Relaxed structures from a DFT study of SiH2 adsorbed on Si-terminated tetragonal WSi2(112)

They can include metastable forms and reference structures, such as a clean host or a free molecule. Learned potentials proposed many of the starting structures, and made any amorphous part.

A slab (H2Si61W24), relaxed in rev-vdW-DF2 with the first 48 atoms held:
87
Lattice="12.8777 0 0 -3.2607 9.6582 0 0 0 25" pbc="T T F"
Si 3.079 3.092 6
Si 9.518 3.092 6
Si -0.154 6.311 6
Si 6.285 6.311 6
Si 3.051 9.531 6
Si 9.49 9.531 6
Si 5.51 2.3 6.67
Si 11.949 2.3 6.67
Si 2.276 5.519 6.67
Si 8.715 5.519 6.67
Si -0.957 8.739 6.67
Si 5.482 8.739 6.67
W 1.479 1.485 7.322
W 7.918 1.485 7.322
W 4.685 4.705 7.322
W 11.124 4.705 7.322
W 1.451 7.924 7.322
W 7.89 7.924 7.322
Si 3.887 0.671 7.973
Si 10.326 0.671 7.973
Si 0.654 3.89 7.973
Si 7.093 3.89 7.973
Si 3.86 7.109 7.973
Si 10.299 7.109 7.973
Si 3.085 3.098 8.643
Si 9.524 3.098 8.643
Si -0.148 6.317 8.643
Si 6.29 6.317 8.643
Si 3.057 9.537 8.643
Si 9.496 9.537 8.643
W 5.493 2.283 9.294
W 11.932 2.283 9.294
W 2.26 5.503 9.294
W 8.699 5.503 9.294
W -0.973 8.722 9.294
W 5.465 8.722 9.294
Si 1.462 1.468 9.946
Si 7.901 1.468 9.946
Si 4.668 4.688 9.946
Si 11.107 4.688 9.946
Si 1.435 7.907 9.946
Si 7.874 7.907 9.946
Si 3.893 0.676 10.616
Si 10.332 0.676 10.616
Si 0.66 3.896 10.616
Si 7.099 3.896 10.616
Si 3.866 7.115 10.616
Si 10.304 7.115 10.616
W 3.072 3.089 11.272
W 9.511 3.093 11.275
W -0.16 6.308 11.267
W 6.289 6.307 11.279
W 3.048 9.527 11.272
W 9.487 9.53 11.283
Si 5.505 2.291 11.873
Si 11.941 2.298 11.882
Si 2.272 5.517 11.882
Si 8.72 5.522 11.913
Si -0.955 8.722 11.89
Si 5.488 8.73 11.878
Si 1.45 1.494 12.728
Si 7.878 1.467 12.754
Si 4.64 4.689 12.758
Si 11.076 4.697 12.772
Si 1.42 7.921 12.76
Si 7.867 7.898 12.771
W 3.934 0.715 13.18
W 10.36 0.702 13.185
W 0.684 3.922 13.18
W 7.117 3.904 13.169
W 3.893 7.142 13.181
W 10.351 7.152 13.223
Si 3.027 3.106 13.892
Si 9.459 3.099 13.89
Si -0.185 6.323 13.869
Si 6.208 6.324 13.883
Si 3 9.537 13.889
Si 9.424 9.538 13.897
Si 5.41 2.534 14.37
Si 11.826 2.561 14.388
Si 2.177 5.747 14.394
Si 5.361 8.993 14.379
Si -1.106 9.084 14.373
Si 8.451 5.68 14.484
Si 10.012 6.717 15.775
H 10.903 5.788 16.538
H 9.481 7.776 16.692

A slab (H2Si61W24), relaxed in rev-vdW-DF2 with the first 48 atoms held:
87
Lattice="12.8777 0 0 -3.2607 9.6582 0 0 0 25" pbc="T T F"
Si 3.079 3.092 6
Si 9.518 3.092 6
Si -0.154 6.311 6
Si 6.285 6.311 6
Si 3.051 9.531 6
Si 9.49 9.531 6
Si 5.51 2.3 6.67
Si 11.949 2.3 6.67
Si 2.276 5.519 6.67
Si 8.715 5.519 6.67
Si -0.957 8.739 6.67
Si 5.482 8.739 6.67
W 1.479 1.485 7.322
W 7.918 1.485 7.322
W 4.685 4.705 7.322
W 11.124 4.705 7.322
W 1.451 7.924 7.322
W 7.89 7.924 7.322
Si 3.887 0.671 7.973
Si 10.326 0.671 7.973
Si 0.654 3.89 7.973
Si 7.093 3.89 7.973
Si 3.86 7.109 7.973
Si 10.299 7.109 7.973
Si 3.085 3.098 8.643
Si 9.524 3.098 8.643
Si -0.148 6.317 8.643
Si 6.29 6.317 8.643
Si 3.057 9.537 8.643
Si 9.496 9.537 8.643
W 5.493 2.283 9.294
W 11.932 2.283 9.294
W 2.26 5.503 9.294
W 8.699 5.503 9.294
W -0.973 8.722 9.294
W 5.465 8.722 9.294
Si 1.462 1.468 9.946
Si 7.901 1.468 9.946
Si 4.668 4.688 9.946
Si 11.107 4.688 9.946
Si 1.435 7.907 9.946
Si 7.874 7.907 9.946
Si 3.893 0.676 10.616
Si 10.332 0.676 10.616
Si 0.66 3.896 10.616
Si 7.099 3.896 10.616
Si 3.866 7.115 10.616
Si 10.304 7.115 10.616
W 3.071 3.092 11.268
W 9.514 3.093 11.274
W -0.165 6.31 11.272
W 6.293 6.307 11.289
W 3.066 9.542 11.333
W 9.493 9.523 11.264
Si 5.51 2.292 11.882
Si 11.948 2.301 11.872
Si 2.264 5.514 11.882
Si 8.708 5.509 11.881
Si -0.964 8.73 11.88
Si 5.466 8.741 11.929
Si 7.924 1.488 12.725
Si 4.632 4.685 12.741
Si 11.102 4.675 12.748
Si 7.902 7.904 12.697
Si 1.448 1.459 12.75
Si 1.402 7.889 12.753
W 3.908 0.705 13.176
W 10.381 0.697 13.156
W 0.68 3.923 13.188
W 7.121 3.922 13.19
W 3.869 7.112 13.153
W 10.32 7.14 13.186
Si 9.508 3.039 13.894
Si 3.017 3.102 13.88
Si -0.187 6.313 13.892
Si 6.246 6.253 13.895
Si 2.932 9.461 13.94
Si 9.475 9.515 13.88
Si 12 2.327 14.369
Si 5.362 2.545 14.369
Si 8.883 5.449 14.386
Si 2.235 5.686 14.398
Si 5.819 8.565 14.45
Si -0.971 8.861 14.395
Si 4.265 9.497 15.896
H 7.861 1.147 16.557
H 3.532 8.598 16.844

A slab (H2Si61W24), relaxed in rev-vdW-DF2 with the first 48 atoms held:
87
Lattice="12.8777 0 0 -3.2607 9.6582 0 0 0 25" pbc="T T F"
Si 3.079 3.092 6
Si 9.518 3.092 6
Si -0.154 6.311 6
Si 6.285 6.311 6
Si 3.051 9.531 6
Si 9.49 9.531 6
Si 5.51 2.3 6.67
Si 11.949 2.3 6.67
Si 2.276 5.519 6.67
Si 8.715 5.519 6.67
Si -0.957 8.739 6.67
Si 5.482 8.739 6.67
W 1.479 1.485 7.322
W 7.918 1.485 7.322
W 4.685 4.705 7.322
W 11.124 4.705 7.322
W 1.451 7.924 7.322
W 7.89 7.924 7.322
Si 3.887 0.671 7.973
Si 10.326 0.671 7.973
Si 0.654 3.89 7.973
Si 7.093 3.89 7.973
Si 3.86 7.109 7.973
Si 10.299 7.109 7.973
Si 3.085 3.098 8.643
Si 9.524 3.098 8.643
Si -0.148 6.317 8.643
Si 6.29 6.317 8.643
Si 3.057 9.537 8.643
Si 9.496 9.537 8.643
W 5.493 2.283 9.294
W 11.932 2.283 9.294
W 2.26 5.503 9.294
W 8.699 5.503 9.294
W -0.973 8.722 9.294
W 5.465 8.722 9.294
Si 1.462 1.468 9.946
Si 7.901 1.468 9.946
Si 4.668 4.688 9.946
Si 11.107 4.688 9.946
Si 1.435 7.907 9.946
Si 7.874 7.907 9.946
Si 3.893 0.676 10.616
Si 10.332 0.676 10.616
Si 0.66 3.896 10.616
Si 7.099 3.896 10.616
Si 3.866 7.115 10.616
Si 10.304 7.115 10.616
W 3.08 3.091 11.266
W 9.517 3.089 11.271
W -0.159 6.311 11.269
W 6.28 6.314 11.263
W 3.045 9.528 11.264
W 9.492 9.529 11.274
Si 5.505 2.288 11.944
Si 11.949 2.292 11.878
Si 2.272 5.515 11.878
Si 8.712 5.52 11.886
Si -0.959 8.731 11.895
Si 5.481 8.734 11.876
Si 4.683 4.708 12.703
Si 1.452 1.473 12.773
Si 7.884 1.479 12.766
Si 11.088 4.686 12.761
Si 1.418 7.909 12.764
Si 7.853 7.903 12.776
W 3.924 0.693 13.203
W 10.358 0.701 13.184
W 0.688 3.924 13.18
W 7.125 3.931 13.183
W 3.893 7.127 13.177
W 10.324 7.132 13.178
Si 3.043 3.107 13.852
Si 9.463 3.087 13.891
Si -0.199 6.326 13.882
Si 6.244 6.31 13.884
Si 3.026 9.531 13.865
Si 9.448 9.539 13.891
Si 11.859 2.517 14.382
Si 2.172 5.741 14.384
Si 8.655 5.678 14.385
Si -1.07 8.935 14.429
Si 5.42 8.905 14.379
Si 5.359 2.611 14.566
Si 4.075 1.015 15.782
H 2.965 1.688 16.539
H 4.751 0.014 16.672

A slab (H2Si61W24), relaxed in rev-vdW-DF2 with the first 48 atoms held:
87
Lattice="12.8777 0 0 -3.2607 9.6582 0 0 0 25" pbc="T T F"
Si 3.079 3.092 6
Si 9.518 3.092 6
Si -0.154 6.311 6
Si 6.285 6.311 6
Si 3.051 9.531 6
Si 9.49 9.531 6
Si 5.51 2.3 6.67
Si 11.949 2.3 6.67
Si 2.276 5.519 6.67
Si 8.715 5.519 6.67
Si -0.957 8.739 6.67
Si 5.482 8.739 6.67
W 1.479 1.485 7.322
W 7.918 1.485 7.322
W 4.685 4.705 7.322
W 11.124 4.705 7.322
W 1.451 7.924 7.322
W 7.89 7.924 7.322
Si 3.887 0.671 7.973
Si 10.326 0.671 7.973
Si 0.654 3.89 7.973
Si 7.093 3.89 7.973
Si 3.86 7.109 7.973
Si 10.299 7.109 7.973
Si 3.085 3.098 8.643
Si 9.524 3.098 8.643
Si -0.148 6.317 8.643
Si 6.29 6.317 8.643
Si 3.057 9.537 8.643
Si 9.496 9.537 8.643
W 5.493 2.283 9.294
W 11.932 2.283 9.294
W 2.26 5.503 9.294
W 8.699 5.503 9.294
W -0.973 8.722 9.294
W 5.465 8.722 9.294
Si 1.462 1.468 9.946
Si 7.901 1.468 9.946
Si 4.668 4.688 9.946
Si 11.107 4.688 9.946
Si 1.435 7.907 9.946
Si 7.874 7.907 9.946
Si 3.893 0.676 10.616
Si 10.332 0.676 10.616
Si 0.66 3.896 10.616
Si 7.099 3.896 10.616
Si 3.866 7.115 10.616
Si 10.304 7.115 10.616
W 3.077 3.09 11.284
W 9.518 3.085 11.274
W -0.156 6.306 11.268
W 6.281 6.305 11.273
W 3.046 9.526 11.274
W 9.487 9.534 11.279
Si 5.501 2.296 11.882
Si 11.95 2.305 11.914
Si 2.258 5.521 11.889
Si 8.716 5.514 11.879
Si -0.964 8.742 11.881
Si 5.472 8.735 11.874
Si 4.696 4.679 12.722
Si 1.449 7.892 12.749
Si 7.903 1.447 12.755
Si 1.451 1.459 12.771
Si 11.113 4.657 12.77
Si 7.876 7.881 12.754
W 3.914 0.705 13.185
W 10.34 0.695 13.169
W 0.696 3.942 13.223
W 7.127 3.924 13.182
W 10.333 7.137 13.181
W 3.903 7.157 13.181
Si 3.083 3.018 13.901
Si 9.527 3.037 13.892
Si -0.137 6.267 13.866
Si 6.301 6.261 13.893
Si 9.505 9.446 13.881
Si 3.052 9.474 13.894
Si 5.779 2.174 14.381
Si 2.636 5.361 14.368
Si 8.952 5.412 14.385
Si -0.68 8.599 14.389
Si 5.725 8.633 14.368
Si 12.122 2.022 14.485
Si 0.246 3.606 15.773
H -0.701 4.485 16.525
H 1.31 3.099 16.698

A slab (H2Si61W24), relaxed in rev-vdW-DF2 with the first 48 atoms held:
87
Lattice="12.8777 0 0 -3.2607 9.6582 0 0 0 25" pbc="T T F"
Si 3.079 3.092 6
Si 9.518 3.092 6
Si -0.154 6.311 6
Si 6.285 6.311 6
Si 3.051 9.531 6
Si 9.49 9.531 6
Si 5.51 2.3 6.67
Si 11.949 2.3 6.67
Si 2.276 5.519 6.67
Si 8.715 5.519 6.67
Si -0.957 8.739 6.67
Si 5.482 8.739 6.67
W 1.479 1.485 7.322
W 7.918 1.485 7.322
W 4.685 4.705 7.322
W 11.124 4.705 7.322
W 1.451 7.924 7.322
W 7.89 7.924 7.322
Si 3.887 0.671 7.973
Si 10.326 0.671 7.973
Si 0.654 3.89 7.973
Si 7.093 3.89 7.973
Si 3.86 7.109 7.973
Si 10.299 7.109 7.973
Si 3.085 3.098 8.643
Si 9.524 3.098 8.643
Si -0.148 6.317 8.643
Si 6.29 6.317 8.643
Si 3.057 9.537 8.643
Si 9.496 9.537 8.643
W 5.493 2.283 9.294
W 11.932 2.283 9.294
W 2.26 5.503 9.294
W 8.699 5.503 9.294
W -0.973 8.722 9.294
W 5.465 8.722 9.294
Si 1.462 1.468 9.946
Si 7.901 1.468 9.946
Si 4.668 4.688 9.946
Si 11.107 4.688 9.946
Si 1.435 7.907 9.946
Si 7.874 7.907 9.946
Si 3.893 0.676 10.616
Si 10.332 0.676 10.616
Si 0.66 3.896 10.616
Si 7.099 3.896 10.616
Si 3.866 7.115 10.616
Si 10.304 7.115 10.616
W 3.077 3.09 11.284
W 9.519 3.085 11.274
W -0.157 6.306 11.268
W 6.282 6.305 11.273
W 3.046 9.526 11.274
W 9.487 9.534 11.28
Si 5.502 2.296 11.883
Si 11.95 2.305 11.915
Si 2.259 5.521 11.889
Si 8.715 5.514 11.879
Si -0.964 8.742 11.881
Si 5.471 8.735 11.874
Si 4.696 4.678 12.723
Si 1.449 7.893 12.749
Si 7.902 1.446 12.756
Si 1.451 1.46 12.772
Si 11.112 4.658 12.766
Si 7.875 7.88 12.754
W 3.913 0.704 13.186
W 10.34 0.694 13.169
W 0.695 3.942 13.224
W 7.127 3.924 13.183
W 10.333 7.137 13.182
W 3.902 7.158 13.181
Si 3.083 3.019 13.901
Si 9.527 3.036 13.89
Si -0.137 6.268 13.865
Si 6.3 6.26 13.893
Si 9.505 9.444 13.883
Si 3.053 9.475 13.894
Si 5.777 2.175 14.383
Si 2.636 5.362 14.37
Si 8.953 5.411 14.386
Si -0.682 8.6 14.39
Si 5.727 8.632 14.369
Si 12.123 2.02 14.485
Si 0.243 3.608 15.772
H -0.707 4.49 16.52
H 1.304 3.106 16.703
